Relaxed surfaces of CsSc17Hf8Se28S14 (C2/m)

Miller indices refer to the conventional cell with roughly a = 6.5 Å, b = 26.4 Å, c = 20.9 Å, beta = 90.2°. A slab's termination, or an adsorbate's site, needn't be the most stable one. Unless it was free, the lattice is the bulk crystal's, which may come from another functional.

A (001) slab (2 Cs, 16 Hf, 28 S, 34 Sc and 56 Se atoms), relaxed in r2SCAN+rVV10:
136
Lattice="13.0136 0 0 3.2534 13.1841 0 0 0 37.1504" pbc="T T F"
Cs 12.844 -0.001 8.272
Se 5.094 1.844 10.942
Se 1.898 3.739 10.876
Se 8.412 3.76 10.876
Se 5.125 5.626 10.907
Se 11.633 5.627 10.909
Se 1.873 7.553 10.909
Se 8.378 7.562 10.908
Se 5.148 9.442 10.877
Se 11.668 9.427 10.875
Se 8.347 11.342 10.942
Se 1.968 0 10.986
Se 8.482 0 10.963
Se 11.596 1.861 10.961
Se 14.849 11.322 10.961
Hf 4.03 3.789 12.346
Hf 7.279 9.397 12.344
Sc 7.298 1.836 12.43
Hf 10.515 3.822 12.361
Sc 7.302 5.628 12.384
Sc 13.816 5.612 12.384
Sc 4.056 7.56 12.385
Sc 10.555 7.568 12.383
Hf 13.772 9.361 12.363
Sc 10.551 11.35 12.43
Sc 0.788 1.836 12.472
Sc 4.041 11.345 12.471
Hf 4.138 0 12.554
Hf 10.587 0 12.566
S 6.208 0.001 13.87
S 12.691 -0.001 13.871
S 2.976 1.956 13.928
S 9.479 1.961 13.923
S 6.263 3.782 13.886
S 12.769 3.785 13.895
S 2.949 5.544 13.89
S 9.449 5.554 13.901
S 6.203 7.64 13.891
S 12.702 7.63 13.9
S 3.009 9.396 13.894
S 9.516 9.405 13.887
S 6.228 11.229 13.928
S 12.734 11.222 13.923
Sc 1.847 3.789 15.326
Sc 8.336 3.785 15.329
Sc 5.099 9.395 15.326
Sc 11.59 9.399 15.329
Se 4.043 0 17.04
Se 10.548 0 17.04
Se 0.786 1.889 17.003
Se 7.291 1.888 17.004
Se 4.01 3.739 17.003
Se 10.513 3.739 17.001
Se 7.284 5.639 17.007
Se 13.793 5.64 17.006
Se 4.032 7.545 17.006
Se 10.538 7.545 17.007
Se 7.263 9.445 17.003
Se 13.767 9.446 17.001
Se 4.04 11.296 17.003
Se 10.545 11.297 17.005
Sc 6.197 0 18.578
Sc 12.706 0 18.573
Hf 2.945 1.837 18.575
Hf 9.452 1.838 18.575
Sc 6.199 3.784 18.579
Sc 12.705 3.784 18.572
Sc 2.945 5.647 18.575
Sc 9.451 5.646 18.576
Sc 6.198 7.537 18.576
Sc 12.706 7.538 18.575
Sc 2.945 9.401 18.572
Sc 9.452 9.4 18.578
Hf 6.198 11.347 18.575
Hf 12.705 11.346 18.575
Se 1.847 0 20.11
Se 8.355 0 20.111
Se 5.104 1.889 20.147
Se 11.612 1.887 20.146
Se 1.88 3.739 20.147
Se 8.39 3.738 20.15
Se 5.111 5.64 20.145
Se 11.619 5.639 20.144
Se 8.364 7.544 20.145
Se 14.873 7.545 20.144
Se 5.133 9.446 20.147
Se 11.644 9.445 20.149
Se 8.357 11.295 20.147
Se 14.866 11.297 20.146
Sc 4.044 3.789 21.824
Sc 10.567 3.785 21.822
Sc 7.297 9.395 21.824
Sc 13.821 9.399 21.822
S 2.915 1.955 23.223
S 9.423 1.962 23.228
S 9.455 5.554 23.25
S 12.708 7.63 23.249
S 6.167 11.228 23.223
S 12.678 11.223 23.227
S 6.213 0.001 23.279
S 12.696 -0.001 23.28
S 6.135 3.788 23.257
S 12.641 3.779 23.263
S 2.941 5.544 23.26
S 6.195 7.641 23.261
S 2.88 9.402 23.264
S 9.388 9.399 23.256
Hf 1.752 0 24.596
Hf 8.316 0 24.584
Sc 5.102 1.839 24.68
Sc 11.605 1.834 24.72
Sc 8.356 11.348 24.679
Sc 14.859 11.348 24.721
Hf 1.864 3.788 24.806
Hf 8.385 3.823 24.788
Sc 5.088 5.624 24.766
Sc 11.602 5.616 24.768
Sc 8.341 7.573 24.767
Sc 14.855 7.556 24.766
Hf 5.114 9.395 24.804
Hf 11.642 9.362 24.79
Se 3.922 0 26.164
Se 10.421 0 26.187
Se 0.796 1.842 26.208
Se 7.308 1.862 26.19
Se 7.27 5.631 26.241
Se 13.779 5.622 26.243
Se 4.019 7.558 26.243
Se 10.524 7.557 26.241
Se 4.05 11.34 26.208
Se 10.561 11.323 26.189
Se 3.995 3.742 26.274
Se 10.489 3.757 26.275
Se 7.246 9.445 26.275
Se 13.745 9.425 26.274
Cs 6.06 0.001 28.878

A (010) slab (1 Cs, 8 Hf, 14 S, 17 Sc and 28 Se atoms), relaxed in r2SCAN+rVV10:
68
Lattice="6.5068 0 0 0.3084 20.7704 0 0 0 27.6704" pbc="T T F"
Se 2.213 7.415 7.974
Se 4.602 13.356 7.974
Se 4.463 1.51 8.108
Se 2.352 19.26 8.108
S 6.342 4.707 8.296
S 0.473 16.064 8.296
Sc 0 0 8.437
Sc 4.365 6.224 8.504
Sc 2.451 14.547 8.504
Sc 3.253 0 9.923
Hf 1.112 6.214 9.915
Hf 5.703 14.556 9.915
Sc 5.388 3.218 10.02
Sc 1.427 17.553 10.02
Se 1.097 1.599 10.126
S 3.289 4.675 10.113
Se 5.515 7.777 10.13
Se 1.3 12.994 10.13
S 3.527 16.095 10.113
Se 5.718 19.171 10.126
Se 4.334 1.536 11.924
S 6.551 4.658 11.857
S 0.264 16.113 11.857
Se 2.481 19.235 11.924
Hf 0 0 12.039
Sc 4.378 6.127 12.037
Se 2.15 7.588 11.957
Se 4.665 13.183 11.957
Sc 2.437 14.643 12.037
Sc 3.253 0 13.835
Se 1.087 1.556 13.835
S 3.286 4.687 13.835
Hf 1.182 5.977 13.835
Se 5.576 7.608 13.835
Cs 3.408 10.385 13.835
Se 1.239 13.163 13.835
Hf 5.633 14.793 13.835
S 3.529 16.083 13.835
Se 5.728 19.214 13.835
Hf 0 0 15.631
Sc 4.378 6.127 15.634
Sc 2.437 14.643 15.634
Se 4.334 1.536 15.746
Se 2.15 7.588 15.713
Se 4.665 13.183 15.713
Se 2.481 19.235 15.746
S 6.551 4.658 15.814
S 0.264 16.113 15.814
Se 1.097 1.599 17.544
Se 5.515 7.777 17.54
Se 1.3 12.994 17.54
Se 5.718 19.171 17.544
Sc 5.388 3.218 17.65
S 3.289 4.675 17.558
S 3.527 16.095 17.558
Sc 1.427 17.553 17.65
Sc 3.253 0 17.748
Hf 1.112 6.214 17.755
Hf 5.703 14.556 17.755
Sc 0 0 19.233
Sc 4.365 6.224 19.166
Sc 2.451 14.547 19.166
S 6.342 4.707 19.375
S 0.473 16.064 19.375
Se 4.463 1.51 19.562
Se 2.352 19.26 19.562
Se 2.213 7.415 19.696
Se 4.602 13.356 19.696

A (13-1) slab (3 Cs, 24 Hf, 42 S, 51 Sc and 84 Se atoms), relaxed in r2SCAN+rVV10 with the first 101 atoms held:
204
Lattice="16.4037 0 0 -3.688 21.3595 0 0 0 32.6232" pbc="T T F"
Se 3.506 5.555 12.554
Se 13.182 17.42 12.585
Hf 1.375 4.014 12.705
Se 15.619 2.419 12.803
Se 2.283 11.819 12.75
S 14.314 8.898 12.975
Sc 0.092 10.363 12.957
S 7.504 20.622 12.989
Se 3.248 17.672 13.206
Hf 5.468 19.084 13.181
Se 9.969 5.764 13.275
Sc 7.831 4.184 13.416
Se 5.657 2.599 13.541
Se 8.67 12.112 13.529
Hf 6.558 10.654 13.689
S -2.434 20.847 13.741
S 4.452 9.051 13.797
Cs 1.009 14.949 13.769
Hf 11.864 19.244 13.849
Se 0.05 5.94 13.996
Se 9.753 17.786 14.008
Sc 14.279 4.354 14.122
Se 12.141 2.774 14.262
Se -1.229 12.225 14.332
Hf 12.954 10.814 14.357
S 10.919 9.276 14.549
Sc 1.926 19.535 14.581
S 4.108 20.999 14.563
Se 6.492 6.119 14.735
Hf 4.331 4.524 14.833
Se -0.265 18.078 14.788
Se 2.201 2.983 14.984
Se 5.24 12.478 14.953
Sc 3.055 10.875 15.09
S 0.923 9.439 15.211
S 10.549 21.167 15.263
Se 6.262 18.127 15.431
Sc 8.459 19.63 15.371
Se 13.012 6.301 15.493
Sc 10.848 4.705 15.588
Se 8.677 3.12 15.705
Se 11.756 12.659 15.707
Sc 9.59 11.148 15.835
Sc 6.563 1.429 15.856
S 7.317 9.598 15.892
S 4.413 0.033 16.015
Sc 5.244 8.163 16.073
Se 12.804 18.378 16.149
Hf -1.533 20.029 16.081
Se 3.088 6.464 16.183
Sc 0.918 4.879 16.312
Se 15.151 3.294 16.44
Sc 12.995 1.595 16.55
Hf -0.32 11.088 16.542
Se 1.747 12.739 16.474
S 13.826 9.725 16.609
S 10.922 0.16 16.731
Sc 11.676 8.329 16.767
Sc 4.961 19.97 16.789
Se 9.562 6.638 16.918
Se 2.795 18.458 16.916
Sc 7.39 5.053 17.035
Se 5.227 3.457 17.131
Se 8.289 12.99 17.192
Sc 6.091 11.488 17.252
S 0.912 0.319 17.413
S 4.002 9.95 17.36
Sc 11.496 20.243 17.534
Se -0.366 6.775 17.639
Se 9.31 18.639 17.67
Hf 13.908 5.234 17.79
Se -1.588 13.039 17.835
Se 11.747 3.639 17.888
Sc 12.625 11.583 18.042
S 7.32 0.482 18.074
S 10.443 10.118 18.06
Se -0.624 18.892 18.291
Hf 1.597 20.303 18.266
Se 6.098 6.984 18.361
Sc 3.959 5.404 18.501
Se 1.785 3.818 18.627
Se 4.798 13.332 18.615
S 13.786 0.707 18.826
Hf 2.687 11.874 18.774
S 0.581 10.271 18.883
Cs 13.541 16.169 18.854
Hf 7.993 20.464 18.934
Se 12.582 7.159 19.082
Se 5.881 19.006 19.094
Sc 10.408 5.574 19.207
Se 8.269 3.994 19.348
Hf 9.082 12.034 19.442
Se 11.303 13.445 19.417
S 3.924 0.86 19.648
S 7.047 10.496 19.635
Sc -1.945 20.754 19.666
Se 2.62 7.339 19.82
Hf 0.46 5.744 19.918
Se 12.268 19.298 19.873
Se 1.369 13.698 20.038
Se 14.733 4.203 20.07
Se 14.023 3.751 7.989
Se 12.483 10.244 8.159
Se 9.594 1.467 8.401
Sc 11.751 2.952 8.597
S 8.424 7.886 8.771
Se 2.666 10.518 8.924
Hf 10.322 9.424 9.011
Se 3.485 17.535 8.983
S -1.386 8.072 9.441
S 7.738 19.819 9.429
Se 5.963 2.12 9.455
Se 10.304 4.858 9.619
Hf 0.474 9.593 9.684
Cs 2.277 14.111 9.719
Sc 5.723 18.455 9.757
Hf 8.223 3.081 9.901
Se 10.233 17.316 9.894
Se 9.03 11.318 9.952
Sc 6.966 9.484 10.212
S -2.121 20.052 10.196
S 4.957 8.139 10.291
Sc 14.695 3.649 10.442
Se 0.443 5.096 10.426
Sc 12.298 18.566 10.484
Sc 13.444 9.82 10.625
Se -0.807 11.519 10.587
Sc 10.433 0.209 10.771
Se 12.593 1.877 10.765
Se 0.285 17.146 10.898
Se 6.966 5.18 11.047
Sc 9.059 6.829 11.009
S 11.193 8.353 10.984
Hf 2.314 18.63 11.049
S 4.546 20.221 11.042
Se 2.526 2.179 11.183
Sc 4.764 3.499 11.262
Se 5.647 11.521 11.29
Hf 3.672 9.824 11.354
Sc 8.909 18.738 11.539
Sc 0.608 0.411 11.623
Sc -0.847 7.02 11.689
S 1.346 8.503 11.651
S 11.099 20.396 11.694
Se 13.37 5.45 11.809
Se 6.648 17.208 11.791
Sc 11.274 3.821 12.008
Se 12.197 11.713 12.048
Se 9.062 2.184 12.136
S 1.13 20.418 12.236
Sc 9.988 10.274 12.315
Sc -0.987 18.976 12.321
S 7.904 8.701 12.381
S 10.33 1.055 20.229
S 13.421 10.663 20.342
Sc -0.876 12.12 20.316
Sc 4.569 20.838 20.326
Se 9.173 7.56 20.48
Sc 6.967 5.926 20.629
Se 2.356 19.398 20.555
Se 4.868 4.302 20.797
Se 7.918 13.894 20.844
Sc 2.677 2.717 20.947
S 3.453 10.722 20.916
S 0.5 1.253 20.977
Sc 1.234 9.347 21.004
Sc 5.663 12.375 21.099
Se 8.888 19.59 21.305
Hf 10.913 21.238 21.315
Sc 13.473 6.257 21.369
Se -0.695 7.582 21.424
S 9.996 10.854 21.531
S 7.053 1.4 21.641
Sc 9.188 2.909 21.618
Se 11.276 4.576 21.565
Hf 12.259 12.46 21.577
Se -2.111 13.906 21.723
Sc 7.814 9.545 21.846
Se 5.645 7.87 21.858
Se -1.031 19.612 22.012
Sc 1.099 21.291 22.005
Sc 2.253 12.554 22.142
Se 1.388 4.664 22.189
Sc 3.551 6.098 22.181
S 13.283 1.613 22.296
Sc 11.296 0.266 22.402
S 0.284 11.047 22.437
Hf 10.018 6.673 22.72
Se 4.325 13.792 22.727
Se 5.515 19.796 22.664
Hf 1.371 0.151 22.949
Sc 8.872 12.627 22.88
Se 7.939 4.893 23
S 3.234 1.693 23.179
Se 12.277 7.639 23.163
S 6.823 11.282 23.193
Hf 7.922 0.329 23.618
Se 11.129 13.36 23.703
Se 11.893 20.598 23.679
S 9.824 1.869 23.845
Sc 6.492 6.799 24.03
Se 8.65 8.283 24.219
Se 2.072 20.868 24.46
Se 4.224 5.979 24.628

A (112) slab (2 Cs, 16 Hf, 28 S, 34 Sc and 56 Se atoms), relaxed in r2SCAN+rVV10 with the first 60 atoms held:
136
Lattice="13.5796 0 0 3.1917 24.4684 0 0 0 29.3496" pbc="T T F"
Se 13.667 12.316 12.449
Hf 11.034 7.099 12.478
Hf 3.257 21.472 12.499
S 13.215 8.573 12.647
Sc 2.714 17.828 12.715
Se 5.277 23.046 12.722
Se 12.598 4.989 12.8
Sc 1.686 10.111 12.816
Sc 2.189 13.971 12.763
S 4.687 19.393 12.922
Hf 1.185 6.462 13.041
Se 4.252 15.625 13.075
Se 3.732 11.847 13.207
Sc 6.903 20.998 13.222
S 3.13 8.1 13.325
Sc 5.834 13.496 13.527
Se 8.99 22.6 13.485
Se 2.675 4.43 13.553
S 8.431 18.942 13.646
Sc 4.815 5.987 13.842
Se 7.939 15.136 13.87
Sc 10.569 20.441 13.942
Se 7.429 11.373 13.958
Se 12.644 22.062 14.109
S 6.841 7.579 14.162
Se 6.372 3.909 14.342
Hf 9.53 13.014 14.301
S 12.097 18.437 14.466
Se 11.578 14.646 14.582
Sc 8.482 5.587 14.658
Sc 14.148 19.974 14.692
Se 11.052 10.915 14.768
S 10.534 7.125 14.884
Hf 13.1 12.548 15.049
Se 16.258 21.652 15.007
Se 9.986 3.499 15.241
S 15.789 17.982 15.188
Sc 12.061 5.12 15.407
Se 15.201 14.189 15.391
Se 14.691 10.426 15.48
Sc 4.236 19.575 15.507
S 14.199 6.619 15.703
Sc 3.216 12.066 15.823
Se 6.376 21.132 15.797
Se 13.64 2.961 15.865
S 5.921 17.461 16.025
Sc 2.147 4.563 16.128
Se 5.319 13.715 16.143
Se 4.798 9.936 16.275
Hf 7.865 19.1 16.308
S 4.363 6.168 16.428
Sc 7.365 15.45 16.534
Se 10.032 20.573 16.55
Se 3.774 2.515 16.627
Sc 6.337 7.733 16.635
Sc 6.861 11.59 16.586
S 9.415 16.988 16.703
Hf 5.794 4.089 16.851
Se 8.963 13.246 16.901
Hf 11.596 18.463 16.872
Se 4.224 8.276 8.13
Sc 6.463 9.132 8.724
S 8.334 10.793 8.881
Se 8.026 7.138 9.036
S 12.098 10.193 9.151
Se 12.715 14.792 9.235
Sc 10.097 8.96 9.465
Se 11.531 6.786 9.923
Se 3.107 17.551 9.931
Hf 14.853 15.74 9.981
Sc 13.552 8.545 10.121
Se 2.799 13.779 10.115
Se 6.961 16.995 10.321
S 2.045 9.977 10.45
Se 11.634 23.428 10.362
Se 1.578 6.33 10.49
S 7.726 20.746 10.545
Sc 3.638 8.012 10.612
Sc 4.798 15.537 10.562
Se 6.344 13.353 10.857
Hf 9.657 22.022 11.144
S 5.945 9.436 11.162
Se 15.256 23.124 11.205
Se 5.295 5.853 11.278
Sc 7.89 11.082 11.256
Sc 8.391 15.017 11.325
Sc 8.824 18.543 11.266
Se 10.455 16.58 11.382
S 11.093 20.1 11.416
Hf 7.348 7.336 11.539
Se 9.961 12.849 11.605
Hf 13.193 21.755 11.669
Cs 10.551 2.047 11.754
Sc 12.038 14.496 11.793
S 9.398 9.036 11.933
Se 9.012 5.367 12.103
S 14.747 19.796 12.113
Se 14.171 16.122 12.394
Se 8.459 9.439 16.955
S 7.883 5.765 17.237
Se 13.618 20.194 17.246
S 13.232 16.525 17.417
Sc 10.592 11.065 17.556
Cs 12.079 23.514 17.596
Hf 9.437 3.806 17.68
Se 12.669 12.712 17.744
Hf 15.282 18.225 17.811
S 11.537 5.461 17.934
Se 12.176 8.982 17.967
Sc 14.239 10.544 18.025
Se 7.374 2.437 18.145
Sc 13.806 7.018 18.083
Sc 14.74 14.48 18.094
Se 3.755 19.709 18.072
Hf 12.973 3.539 18.205
S 3.106 16.125 18.188
Se 2.707 12.208 18.493
Sc 5.413 17.55 18.737
S 1.324 4.816 18.804
Sc 4.253 10.024 18.788
S 7.006 15.584 18.9
Se 7.472 19.232 18.86
Se 10.996 2.133 18.987
Se 2.09 8.567 19.029
Se 6.251 11.783 19.235
Sc 9.078 17.016 19.228
Se 5.944 8.01 19.419
Hf 7.777 9.821 19.369
Se 11.099 18.775 19.427
Sc 12.533 16.602 19.884
Se 9.916 10.77 20.115
S 10.532 15.368 20.199
Se 14.605 18.423 20.313
S 14.296 14.768 20.469
Sc 2.588 16.43 20.626
Se 4.826 17.286 21.22

A (112) slab (3 Cs, 24 Hf, 42 S, 51 Sc and 84 Se atoms), relaxed in r2SCAN+rVV10 with the first 58 atoms held:
204
Lattice="13.5796 0 0 3.1917 24.4684 0 0 0 34.7122" pbc="T T F"
Se 9.986 3.499 15.241
S 15.789 17.982 15.188
Sc 12.061 5.12 15.407
Se 15.201 14.189 15.391
Se 14.691 10.426 15.48
Sc 4.236 19.575 15.507
S 14.199 6.619 15.703
Sc 3.216 12.066 15.823
Se 6.376 21.132 15.797
Se 13.64 2.961 15.865
S 5.921 17.461 16.025
Sc 2.147 4.563 16.128
Se 5.319 13.715 16.143
Se 4.798 9.936 16.275
Hf 7.865 19.1 16.308
S 4.363 6.168 16.428
Sc 7.365 15.45 16.534
Se 10.032 20.573 16.55
Se 3.774 2.515 16.627
Sc 6.337 7.733 16.635
Sc 6.861 11.59 16.586
S 9.415 16.988 16.703
Hf 5.794 4.089 16.851
Se 8.963 13.246 16.901
Hf 11.596 18.463 16.872
Se 8.439 9.455 17.043
S 7.84 5.732 17.21
Se 13.627 20.104 17.303
Se 7.445 2.118 17.409
Sc 10.536 11.111 17.356
Cs 12.131 23.345 17.356
S 13.231 16.49 17.502
Se 12.633 12.767 17.669
Hf 9.475 3.76 17.841
Se 12.108 8.976 17.812
Hf 15.278 18.133 17.861
S 11.656 5.234 18.01
Sc 14.21 10.632 18.126
Sc 14.734 14.489 18.077
Se 3.718 19.707 18.085
Se 11.039 1.649 18.162
Sc 13.706 6.772 18.179
S 3.128 16.054 18.285
Hf 13.206 3.122 18.404
Se 2.693 12.286 18.438
Se 2.173 8.507 18.569
Sc 5.344 17.659 18.584
S 1.571 4.761 18.687
Se 7.431 19.261 18.848
Se 1.116 1.09 18.915
Sc 4.275 10.156 18.889
S 6.872 15.603 19.009
Sc 3.256 2.647 19.205
Se 6.38 11.796 19.233
Se 5.871 8.034 19.321
Sc 9.01 17.102 19.305
S 5.282 4.24 19.524
Se 11.085 18.723 19.471
Se 4.218 8.311 8.106
Sc 6.469 9.136 8.717
S 8.336 10.797 8.885
Se 8.019 7.143 9.021
S 12.081 10.225 9.219
Se 12.771 14.769 9.172
Sc 10.085 8.951 9.46
Se 11.537 6.779 9.869
Se 3.138 17.51 9.923
Hf 14.908 15.679 9.977
Sc 13.523 8.551 10.142
Se 2.852 13.723 10.151
Se 6.966 16.969 10.344
Se 11.646 23.279 10.251
Se 1.574 6.326 10.414
S 2.028 9.963 10.462
S 7.728 20.654 10.54
Sc 3.651 8.003 10.577
Sc 4.824 15.502 10.612
Se 6.36 13.331 10.872
Hf 9.693 21.906 11.119
Se 5.286 5.855 11.239
S 5.938 9.433 11.154
Sc 7.902 11.034 11.266
Sc 8.396 14.993 11.328
Se 10.468 16.541 11.334
Sc 8.823 18.494 11.325
Se 15.218 23.148 11.277
Hf 7.349 7.321 11.545
S 11.1 19.99 11.487
Se 9.965 12.828 11.605
Sc 12.061 14.467 11.7
Hf 13.195 21.71 11.674
S 9.406 9.009 11.924
Cs 10.46 1.99 11.968
Se 8.993 5.348 12.065
S 14.767 19.787 12.159
Hf 11.054 7.01 12.421
Se 13.681 12.33 12.424
Se 14.21 16.073 12.376
Se 5.244 22.926 12.365
Hf 3.2 21.545 12.637
S 13.175 8.505 12.703
Sc 2.74 17.79 12.65
Se 12.605 4.899 12.811
Sc 1.679 10.046 12.82
Sc 2.229 13.883 12.809
Hf 1.197 6.42 12.937
S 4.634 19.449 12.884
Se 4.298 15.66 13.135
Sc 6.794 21.018 13.117
Se 3.773 11.815 13.223
S 3.122 8.032 13.302
Se 9.051 22.566 13.417
Sc 5.854 13.454 13.534
Se 2.668 4.39 13.555
S 8.371 18.932 13.706
Sc 4.771 5.991 13.801
Se 7.93 15.141 13.886
Se 7.453 11.382 13.961
Sc 10.555 20.312 14.028
Se 12.642 22.114 14.077
S 6.838 7.55 14.157
Hf 9.575 13.021 14.287
Se 6.36 3.89 14.365
Se 11.603 14.647 14.44
S 12.129 18.418 14.465
Sc 8.487 5.585 14.653
Sc 14.178 19.921 14.739
Se 11.051 10.916 14.754
S 10.53 7.08 14.868
Hf 13.099 12.552 15.002
Se 16.22 21.719 15.079
Se 4.851 0.503 19.634
Hf 7.972 9.67 19.71
S 10.541 15.142 19.844
Sc 6.893 2.301 19.974
Se 10.021 11.306 19.958
Sc 12.585 16.637 20.059
S 8.942 3.804 20.247
Se 9.469 7.575 20.272
Se 14.711 18.332 20.347
Hf 11.496 9.201 20.425
Se 8.43 0.108 20.635
S 14.233 14.672 20.555
Sc 10.517 1.91 20.684
Se 13.141 7.081 20.827
Se 13.618 10.84 20.751
Sc 2.721 16.231 20.911
S 12.7 3.29 21.006
Sc 1.638 8.768 21.179
Se 4.823 17.832 21.157
Se 15.212 24.124 21.295
S 4.369 14.19 21.41
Se 3.719 10.407 21.489
Sc 0.698 1.204 21.596
Se 3.194 6.562 21.577
S 2.858 2.773 21.829
Hf 6.295 15.802 21.776
Sc 5.263 8.339 21.903
Sc 5.813 12.176 21.892
Se 8.467 17.323 21.901
S 7.897 13.717 22.009
Hf 4.292 0.677 22.075
Sc 4.752 4.432 22.062
Se 6.861 6.149 22.337
Se 7.391 9.892 22.288
Hf 10.017 15.212 22.291
Se 5.439 23.765 22.347
S 6.304 2.436 22.553
Se 12.078 16.874 22.647
Cs 10.611 20.232 22.744
S 11.665 13.213 22.789
Hf 7.876 0.512 23.038
Sc 9.011 7.755 23.012
Se 11.107 9.394 23.108
S 9.971 2.232 23.226
Hf 13.722 14.901 23.167
Sc 12.248 3.728 23.388
Se 10.603 5.681 23.379
Sc 12.675 7.229 23.384
Sc 13.169 11.188 23.447
Se 9.045 23.543 23.435
Se 2.205 16.367 23.473
Hf 11.378 0.316 23.594
S 15.133 12.789 23.558
Se 14.711 8.891 23.84
Sc 2.668 6.72 24.1
Sc 3.841 14.219 24.135
S 13.343 1.568 24.172
S 5.463 12.259 24.25
Se 5.918 15.896 24.299
Se 14.105 5.253 24.368
Se 12.617 23.411 24.461
Se 4.64 8.499 24.561
Sc 7.549 13.671 24.57
Hf 6.163 6.543 24.735
Se 4.354 4.712 24.789
Se 9.534 15.443 24.843
Sc 10.986 13.271 25.252
Se 8.3 7.453 25.54
S 8.99 11.997 25.493
Se 13.052 15.079 25.691
S 12.735 11.425 25.828
Sc 14.603 13.086 25.995
Se 3.274 13.911 26.606
